Relaxed crystal structures

Tm2Si9B36C (Cm), relaxed in r2SCAN:
{"group": "Cm", "cell": {"a": 12.448, "b": 10.086, "c": 7.971, "beta": 105.4}, "sites": [["Tm", "4b", 0, 0.2494, 0.0008], ["Si", "2a", 0.0124, 0, 0.8386], ["Si", "2a", 0.1766, 0, 0.0745], ["Si", "2a", 0.3184, 0, 0.9295], ["Si", "2a", 0.4857, 0, 0.1589], ["Si", "2a", 0.7946, 0, 0.4575], ["Si", "4b", 0.2107, 0.1946, 0.2459], ["Si", "4b", 0.2895, 0.1933, 0.7558], ["B", "2a", 0.6238, 0, 0.0555], ["B", "2a", 0.7321, 0, 0.7746], ["B", "2a", 0.7553, 0, 0.205], ["B", "2a", 0.8713, 0, 0.9353], ["B", "4b", 0.0141, 0.1571, 0.6771], ["B", "4b", 0.0378, 0.0866, 0.481], ["B", "4b", 0.053, 0.3251, 0.7011], ["B", "4b", 0.0923, 0.221, 0.3778], ["B", "4b", 0.1026, 0.3708, 0.5178], ["B", "4b", 0.132, 0.2069, 0.6078], ["B", "4b", 0.1385, 0.4098, 0.8721], ["B", "4b", 0.2138, 0.355, 0.0813], ["B", "4b", 0.2827, 0.3565, 0.9103], ["B", "4b", 0.3575, 0.4097, 0.1254], ["B", "4b", 0.3697, 0.1997, 0.3945], ["B", "4b", 0.4011, 0.3545, 0.4949], ["B", "4b", 0.4098, 0.214, 0.627], ["B", "4b", 0.4465, 0.3215, 0.3032], ["B", "4b", 0.462, 0.0837, 0.5236], ["B", "4b", 0.4892, 0.1515, 0.3284], ["C", "2a", 0.6826, 0, 0.5661]]}

MgB2C2 (Pnnm), relaxed in r2SCAN:
{"group": "Pnnm", "cell": {"a": 4.616, "b": 7.204, "c": 2.766}, "sites": [["Mg", "2a", 0, 0, 0], ["B", "4g", 0.3819, 0.23, 0], ["C", "4g", 0.2869, 0.7205, 0]]}

MgB12C2 (Pm), relaxed in r2SCAN:
{"group": "Pm", "cell": {"a": 5.364, "b": 4.707, "c": 5.626, "beta": 123.02}, "sites": [["Mg", "1a", 0.412, 0, 0.206], ["B", "2c", -0.0304, 0.3174, 0.0351], ["B", "2c", -0.0156, 0.3166, 0.5585], ["B", "1b", 0.3141, 0.5, 0.3075], ["B", "1b", 0.6386, 0.5, 0.9611], ["B", "1b", 0.3175, 0.5, 0.6337], ["B", "1b", 0.6438, 0.5, 0.2898], ["B", "2c", 0.1766, 0.1931, 0.4052], ["B", "2c", 0.7858, 0.195, 0.1942], ["C", "2c", -0.0261, 0.1455, 0.7942]]}

B4C (R-3m), relaxed in r2SCAN:
{"group": "R-3m", "cell": {"a": 5.632, "c": 12.076}, "sites": [["B", "18h", 0.1079, 0.8921, 0.8861], ["B", "18h", 0.1673, 0.8327, 0.0262], ["C", "6c", 0, 0, 0.3902], ["C", "3b", 0, 0, 0.5]]}
